Relaxed structures from a DFT study of P at the (11-22)[1-100] symmetric tilt grain boundary in hcp Ru

They can include metastable forms and reference structures, such as a clean host or a free molecule. Learned potentials proposed many of the starting structures, and made any amorphous part.

A slab (PRu176, net moment 0.4 μB), relaxed in r2SCAN with the first 24 atoms held:
177
Lattice="9.3673 5.0477 0 0 10.0955 0 0 0 36.82" pbc="T T F"
Ru 3.11 3.058 16.586
Ru 3.917 5.582 16.586
Ru 8.601 5.582 16.586
Ru 3.11 8.106 16.586
Ru 7.793 8.106 16.586
Ru 3.917 10.629 16.586
Ru 8.601 10.63 16.586
Ru 7.793 13.153 16.586
Ru 0.765 2.327 17.836
Ru 1.579 4.851 17.836
Ru 6.262 4.851 17.836
Ru 0.765 7.375 17.836
Ru 5.448 7.375 17.836
Ru 1.579 9.899 17.836
Ru 6.262 9.899 17.836
Ru 5.448 12.423 17.836
Ru 3.112 3.066 19.086
Ru 3.915 5.59 19.086
Ru 8.599 5.59 19.086
Ru 3.112 8.114 19.086
Ru 7.795 8.114 19.086
Ru 3.915 10.637 19.086
Ru 8.599 10.637 19.086
Ru 7.795 13.161 19.086
P 2.999 10.306 5.652
Ru 1.548 2.017 6.445
Ru 5.451 9.549 6.437
Ru 0.794 4.496 6.496
Ru 5.491 4.512 6.503
Ru 1.546 6.968 6.488
Ru 6.225 7.034 6.489
Ru 0.815 9.544 6.48
Ru 6.251 12.114 6.487
Ru 8.586 6.33 7.443
Ru 3.138 3.811 7.479
Ru 3.886 6.32 7.477
Ru 3.137 8.826 7.478
Ru 7.819 8.863 7.459
Ru 3.929 11.399 7.527
Ru 8.569 11.384 7.476
Ru 7.824 13.908 7.471
Ru 6.268 5.597 8.645
Ru 0.78 8.105 8.627
Ru 5.446 8.11 8.628
Ru 1.57 10.642 8.639
Ru 6.254 10.635 8.613
Ru 0.757 3.069 8.664
Ru 5.467 3.08 8.658
Ru 1.573 5.579 8.652
Ru 3.125 2.366 9.784
Ru 3.901 4.882 9.767
Ru 8.585 4.882 9.756
Ru 3.128 7.392 9.789
Ru 7.819 7.406 9.755
Ru 3.89 9.927 9.764
Ru 8.579 9.926 9.757
Ru 7.811 12.453 9.762
Ru 0.782 1.605 10.923
Ru 1.561 4.133 10.937
Ru 6.251 4.135 10.934
Ru 0.777 6.657 10.934
Ru 5.463 6.658 10.929
Ru 1.567 9.175 10.924
Ru 6.247 9.179 10.919
Ru 5.465 11.703 10.925
Ru 3.906 3.429 12.057
Ru 3.12 5.949 12.056
Ru 7.808 5.952 12.05
Ru 3.91 8.473 12.058
Ru 8.588 8.475 12.052
Ru 3.123 10.999 12.055
Ru 7.804 10.996 12.05
Ru 8.588 13.521 12.051
Ru 1.559 2.683 13.21
Ru 0.781 5.208 13.21
Ru 5.468 5.21 13.212
Ru 1.561 7.735 13.213
Ru 6.245 7.733 13.207
Ru 0.782 10.256 13.208
Ru 5.468 10.257 13.206
Ru 6.246 12.78 13.209
Ru 3.119 4.491 14.334
Ru 7.803 4.49 14.331
Ru 3.91 7.012 14.335
Ru 8.593 7.011 14.332
Ru 3.12 9.538 14.33
Ru 7.803 9.538 14.331
Ru 3.91 12.059 14.333
Ru 8.593 12.061 14.333
Ru 1.579 1.246 15.512
Ru 0.764 3.768 15.512
Ru 5.448 3.769 15.51
Ru 1.579 6.294 15.513
Ru 6.264 6.294 15.515
Ru 0.764 8.816 15.51
Ru 5.449 8.815 15.512
Ru 6.263 11.34 15.512
Ru 1.581 1.254 20.162
Ru 0.763 3.777 20.163
Ru 5.446 3.777 20.164
Ru 1.581 6.302 20.162
Ru 6.265 6.301 20.162
Ru 0.762 8.825 20.163
Ru 5.446 8.825 20.164
Ru 6.264 11.349 20.162
Ru 3.121 4.497 21.344
Ru 7.805 4.497 21.344
Ru 3.908 7.021 21.343
Ru 8.591 7.021 21.343
Ru 3.121 9.545 21.344
Ru 7.805 9.545 21.344
Ru 3.908 12.069 21.343
Ru 8.592 12.069 21.343
Ru 1.563 2.693 22.461
Ru 0.782 5.217 22.462
Ru 5.466 5.217 22.461
Ru 1.563 7.74 22.461
Ru 6.247 7.74 22.461
Ru 0.782 10.265 22.461
Ru 5.466 10.265 22.462
Ru 6.247 12.788 22.461
Ru 3.906 3.427 23.618
Ru 3.122 5.951 23.62
Ru 7.806 5.951 23.62
Ru 3.906 8.475 23.618
Ru 8.59 8.475 23.618
Ru 3.122 10.999 23.62
Ru 7.806 10.999 23.62
Ru 8.59 13.523 23.619
Ru 0.784 1.631 24.754
Ru 1.56 4.155 24.753
Ru 6.243 4.155 24.753
Ru 0.784 6.679 24.754
Ru 5.467 6.679 24.754
Ru 1.56 9.202 24.753
Ru 6.243 9.202 24.753
Ru 5.467 11.726 24.754
Ru 3.12 2.345 25.89
Ru 3.908 4.868 25.89
Ru 8.592 4.868 25.89
Ru 3.12 7.392 25.89
Ru 7.804 7.392 25.89
Ru 3.908 9.916 25.89
Ru 8.592 9.916 25.89
Ru 7.804 12.44 25.89
Ru 0.791 3.091 27.05
Ru 5.474 3.091 27.05
Ru 1.554 5.615 27.052
Ru 6.238 5.615 27.052
Ru 0.791 8.139 27.05
Ru 5.474 8.139 27.05
Ru 1.554 10.663 27.052
Ru 6.238 10.663 27.052
Ru 3.105 3.794 28.171
Ru 3.923 6.319 28.172
Ru 8.607 6.319 28.172
Ru 3.105 8.842 28.171
Ru 7.789 8.842 28.171
Ru 3.923 11.366 28.172
Ru 8.607 11.366 28.172
Ru 7.789 13.889 28.171
Ru 1.546 2.013 29.343
Ru 0.8 4.538 29.342
Ru 5.484 4.538 29.342
Ru 1.546 7.061 29.343
Ru 6.229 7.061 29.343
Ru 0.8 9.585 29.342
Ru 5.484 9.585 29.342
Ru 6.229 12.109 29.343
Ru 3.881 2.729 30.319
Ru 3.148 5.249 30.32
Ru 7.832 5.249 30.32
Ru 3.881 7.777 30.319
Ru 8.564 7.777 30.319
Ru 3.148 10.297 30.32
Ru 7.832 10.297 30.32
Ru 8.564 12.825 30.319

A slab (PRu176), relaxed in r2SCAN with the first 24 atoms held:
177
Lattice="9.3673 5.0477 0 0 10.0955 0 0 0 36.82" pbc="T T F"
Ru 3.11 3.058 16.586
Ru 3.917 5.582 16.586
Ru 8.601 5.582 16.586
Ru 3.11 8.106 16.586
Ru 7.793 8.106 16.586
Ru 3.917 10.629 16.586
Ru 8.601 10.63 16.586
Ru 7.793 13.153 16.586
Ru 0.765 2.327 17.836
Ru 1.579 4.851 17.836
Ru 6.262 4.851 17.836
Ru 0.765 7.375 17.836
Ru 5.448 7.375 17.836
Ru 1.579 9.899 17.836
Ru 6.262 9.899 17.836
Ru 5.448 12.423 17.836
Ru 3.112 3.066 19.086
Ru 3.915 5.59 19.086
Ru 8.599 5.59 19.086
Ru 3.112 8.114 19.086
Ru 7.795 8.114 19.086
Ru 3.915 10.637 19.086
Ru 8.599 10.637 19.086
Ru 7.795 13.161 19.086
Ru 1.539 1.993 6.498
Ru 0.804 4.513 6.497
Ru 5.488 4.513 6.497
Ru 1.539 7.041 6.498
Ru 6.223 7.041 6.498
Ru 0.804 9.56 6.497
Ru 5.488 9.56 6.497
Ru 6.223 12.088 6.498
Ru 3.141 3.807 7.473
Ru 3.887 6.331 7.472
Ru 8.57 6.331 7.472
Ru 3.141 8.855 7.473
Ru 7.825 8.855 7.473
Ru 3.887 11.379 7.472
Ru 8.571 11.379 7.472
Ru 7.825 13.902 7.473
Ru 0.764 3.06 8.645
Ru 5.447 3.06 8.645
Ru 1.58 5.585 8.644
Ru 6.264 5.585 8.644
Ru 0.764 8.108 8.645
Ru 5.447 8.108 8.645
Ru 1.58 10.633 8.644
Ru 6.264 10.633 8.644
Ru 3.132 2.359 9.763
Ru 3.895 4.882 9.761
Ru 8.579 4.882 9.761
Ru 3.132 7.406 9.763
Ru 7.815 7.406 9.763
Ru 3.895 9.93 9.761
Ru 8.579 9.93 9.761
Ru 7.815 12.454 9.763
Ru 0.779 1.607 10.931
Ru 1.565 4.131 10.931
Ru 6.249 4.131 10.931
Ru 0.779 6.655 10.931
Ru 5.463 6.655 10.931
Ru 1.565 9.178 10.931
Ru 6.249 9.178 10.931
Ru 5.463 11.703 10.931
Ru 3.905 3.427 12.053
Ru 3.122 5.951 12.052
Ru 7.806 5.951 12.052
Ru 3.905 8.475 12.053
Ru 8.589 8.475 12.053
Ru 3.122 10.999 12.052
Ru 7.806 10.999 12.052
Ru 8.589 13.523 12.053
Ru 1.561 2.684 13.21
Ru 0.783 5.208 13.21
Ru 5.466 5.208 13.21
Ru 1.561 7.731 13.21
Ru 6.245 7.731 13.21
Ru 0.783 10.256 13.21
Ru 5.466 10.256 13.21
Ru 6.245 12.779 13.21
Ru 3.119 4.49 14.332
Ru 7.803 4.49 14.332
Ru 3.91 7.012 14.333
Ru 8.593 7.013 14.333
Ru 3.119 9.537 14.332
Ru 7.803 9.537 14.332
Ru 3.91 12.06 14.333
Ru 8.593 12.06 14.333
Ru 1.58 1.245 15.513
Ru 0.765 3.768 15.512
Ru 5.448 3.768 15.511
Ru 1.58 6.293 15.513
Ru 6.263 6.293 15.513
Ru 0.765 8.816 15.511
Ru 5.448 8.815 15.511
Ru 6.263 11.34 15.513
Ru 1.581 1.254 20.161
Ru 0.763 3.777 20.163
Ru 5.446 3.777 20.164
Ru 1.581 6.301 20.162
Ru 6.264 6.301 20.162
Ru 0.763 8.824 20.164
Ru 5.447 8.825 20.163
Ru 6.264 11.349 20.162
Ru 3.121 4.497 21.344
Ru 7.804 4.497 21.344
Ru 3.908 7.021 21.341
Ru 8.592 7.021 21.343
Ru 3.121 9.546 21.344
Ru 7.804 9.545 21.344
Ru 3.908 12.069 21.343
Ru 8.592 12.069 21.342
Ru 1.563 2.692 22.461
Ru 0.783 5.217 22.461
Ru 5.466 5.217 22.462
Ru 1.564 7.742 22.461
Ru 6.247 7.74 22.461
Ru 0.783 10.267 22.461
Ru 5.466 10.267 22.462
Ru 6.247 12.788 22.461
Ru 3.906 3.425 23.62
Ru 3.123 5.952 23.619
Ru 7.806 5.95 23.62
Ru 3.907 8.477 23.619
Ru 8.589 8.475 23.618
Ru 3.122 10.998 23.622
Ru 7.805 11 23.619
Ru 8.59 13.524 23.617
Ru 0.783 6.68 24.748
Ru 0.784 1.63 24.756
Ru 1.563 4.154 24.75
Ru 6.243 4.154 24.756
Ru 5.466 6.68 24.753
Ru 1.561 9.201 24.752
Ru 6.243 9.202 24.753
Ru 5.468 11.727 24.755
Ru 3.124 2.345 25.895
Ru 3.911 4.869 25.889
Ru 8.592 4.869 25.889
Ru 3.12 7.388 25.887
Ru 7.806 7.391 25.893
Ru 3.909 9.916 25.891
Ru 8.589 9.917 25.89
Ru 7.803 12.437 25.888
Ru 0.783 3.101 27.038
Ru 6.24 5.613 27.049
Ru 5.476 8.14 27.05
Ru 5.467 3.086 27.058
Ru 1.552 5.614 27.051
Ru 0.791 8.142 27.053
Ru 1.558 10.662 27.058
Ru 6.237 10.661 27.056
Ru 3.103 8.829 28.149
Ru 3.103 3.774 28.166
Ru 3.933 6.302 28.165
Ru 8.61 6.32 28.182
Ru 7.796 8.841 28.169
Ru 3.907 11.352 28.194
Ru 8.605 11.369 28.165
Ru 7.788 13.886 28.169
Ru 0.793 4.561 29.332
Ru 5.506 4.555 29.345
Ru 1.551 7.058 29.34
Ru 6.238 7.079 29.344
Ru 0.789 9.553 29.322
Ru 5.495 9.595 29.35
Ru 6.233 12.117 29.349
Ru 1.547 2.016 29.388
Ru 3.901 2.754 30.331
Ru 7.824 5.237 30.327
Ru 3.143 5.272 30.311
Ru 3.9 7.77 30.315
Ru 8.56 7.784 30.332
Ru 7.83 10.298 30.32
Ru 8.557 12.82 30.321
Ru 3.146 10.198 30.391
P 2.216 1.833 31.611

A slab (PRu175, net moment 0.9 μB), relaxed in r2SCAN with the first 24 atoms held:
176
Lattice="9.3673 5.0477 0 0 10.0955 0 0 0 36.82" pbc="T T F"
Ru 3.11 3.058 16.586
Ru 3.917 5.582 16.586
Ru 8.601 5.582 16.586
Ru 3.11 8.106 16.586
Ru 7.793 8.106 16.586
Ru 3.917 10.629 16.586
Ru 8.601 10.63 16.586
Ru 7.793 13.153 16.586
Ru 0.765 2.327 17.836
Ru 1.579 4.851 17.836
Ru 6.262 4.851 17.836
Ru 0.765 7.375 17.836
Ru 5.448 7.375 17.836
Ru 1.579 9.899 17.836
Ru 6.262 9.899 17.836
Ru 5.448 12.423 17.836
Ru 3.112 3.066 19.086
Ru 3.915 5.59 19.086
Ru 8.599 5.59 19.086
Ru 3.112 8.114 19.086
Ru 7.795 8.114 19.086
Ru 3.915 10.637 19.086
Ru 8.599 10.637 19.086
Ru 7.795 13.161 19.086
Ru 1.497 2.033 6.495
Ru 5.501 4.53 6.493
Ru 1.585 6.99 6.489
Ru 6.226 7.042 6.493
Ru 0.809 9.563 6.504
Ru 5.458 9.556 6.487
Ru 6.219 12.085 6.481
P 0.752 4.436 6.683
Ru 3.183 3.823 7.452
Ru 8.551 6.288 7.463
Ru 3.923 6.359 7.502
Ru 3.141 8.844 7.456
Ru 7.833 8.834 7.482
Ru 3.866 11.385 7.455
Ru 8.587 11.366 7.479
Ru 7.829 13.889 7.475
Ru 5.429 3.053 8.626
Ru 6.266 5.58 8.647
Ru 0.782 8.099 8.629
Ru 5.467 8.119 8.644
Ru 1.57 10.637 8.637
Ru 6.259 10.64 8.626
Ru 0.748 3.043 8.689
Ru 1.577 5.6 8.675
Ru 3.125 2.365 9.75
Ru 3.9 4.884 9.759
Ru 8.584 4.873 9.762
Ru 3.136 7.416 9.777
Ru 7.811 7.408 9.762
Ru 3.891 9.933 9.756
Ru 8.58 9.931 9.771
Ru 7.812 12.451 9.753
Ru 0.781 1.604 10.933
Ru 1.565 4.135 10.934
Ru 6.247 4.127 10.924
Ru 0.776 6.663 10.945
Ru 5.462 6.653 10.934
Ru 1.564 9.18 10.932
Ru 6.248 9.178 10.933
Ru 5.467 11.701 10.925
Ru 3.906 3.427 12.048
Ru 3.121 11.001 12.049
Ru 7.805 10.999 12.047
Ru 7.804 5.948 12.053
Ru 3.123 5.956 12.054
Ru 3.907 8.48 12.054
Ru 8.589 8.476 12.057
Ru 8.588 13.518 12.05
Ru 1.563 2.684 13.215
Ru 0.785 5.208 13.21
Ru 5.467 5.207 13.207
Ru 1.56 7.735 13.213
Ru 6.243 7.732 13.211
Ru 0.782 10.26 13.21
Ru 5.466 10.257 13.21
Ru 6.246 12.779 13.21
Ru 3.12 4.49 14.331
Ru 7.804 4.49 14.33
Ru 3.909 7.013 14.333
Ru 8.592 7.014 14.332
Ru 3.12 9.539 14.332
Ru 7.801 9.537 14.331
Ru 3.911 12.061 14.332
Ru 8.592 12.061 14.333
Ru 1.579 1.246 15.512
Ru 0.764 3.768 15.512
Ru 5.448 3.767 15.512
Ru 1.58 6.293 15.514
Ru 6.263 6.292 15.513
Ru 0.765 8.815 15.514
Ru 5.448 8.816 15.513
Ru 6.263 11.34 15.513
Ru 1.581 1.254 20.162
Ru 0.763 3.777 20.164
Ru 5.446 3.777 20.164
Ru 1.581 6.302 20.163
Ru 6.264 6.302 20.162
Ru 0.763 8.825 20.164
Ru 5.446 8.825 20.163
Ru 6.264 11.349 20.163
Ru 3.121 4.498 21.344
Ru 7.804 4.498 21.344
Ru 3.908 7.021 21.343
Ru 8.592 7.021 21.343
Ru 3.121 9.545 21.344
Ru 7.805 9.545 21.344
Ru 3.908 12.069 21.343
Ru 8.592 12.069 21.343
Ru 1.563 2.693 22.461
Ru 0.782 5.217 22.462
Ru 5.466 5.217 22.462
Ru 1.563 7.74 22.461
Ru 6.247 7.74 22.461
Ru 0.782 10.265 22.462
Ru 5.466 10.265 22.462
Ru 6.247 12.788 22.461
Ru 3.906 3.427 23.618
Ru 3.122 5.951 23.62
Ru 7.806 5.951 23.62
Ru 3.906 8.475 23.619
Ru 8.59 8.475 23.618
Ru 3.122 10.999 23.62
Ru 7.806 10.999 23.62
Ru 8.59 13.523 23.618
Ru 0.784 1.631 24.754
Ru 1.56 4.155 24.753
Ru 6.243 4.155 24.753
Ru 0.784 6.679 24.754
Ru 5.467 6.679 24.754
Ru 1.56 9.203 24.753
Ru 6.243 9.202 24.753
Ru 5.467 11.727 24.754
Ru 3.12 2.345 25.89
Ru 3.908 4.868 25.89
Ru 8.591 4.868 25.89
Ru 3.12 7.392 25.89
Ru 7.804 7.393 25.89
Ru 3.908 9.916 25.89
Ru 8.591 9.916 25.89
Ru 7.804 12.44 25.89
Ru 0.791 3.091 27.05
Ru 5.474 3.091 27.05
Ru 1.554 5.615 27.052
Ru 6.238 5.615 27.052
Ru 0.791 8.139 27.05
Ru 5.474 8.139 27.05
Ru 1.554 10.663 27.052
Ru 6.238 10.663 27.052
Ru 3.105 3.794 28.171
Ru 3.923 6.319 28.172
Ru 8.606 6.319 28.172
Ru 3.105 8.842 28.171
Ru 7.789 8.842 28.171
Ru 3.923 11.366 28.172
Ru 8.606 11.366 28.172
Ru 7.789 13.889 28.171
Ru 1.546 2.014 29.343
Ru 0.8 4.538 29.341
Ru 5.484 4.538 29.341
Ru 1.546 7.061 29.343
Ru 6.229 7.061 29.343
Ru 0.8 9.586 29.341
Ru 5.484 9.586 29.341
Ru 6.229 12.109 29.343
Ru 3.881 2.729 30.319
Ru 3.147 5.249 30.32
Ru 7.831 5.248 30.32
Ru 3.881 7.777 30.319
Ru 8.565 7.776 30.319
Ru 3.147 10.296 30.32
Ru 7.831 10.296 30.32
Ru 8.565 12.824 30.319
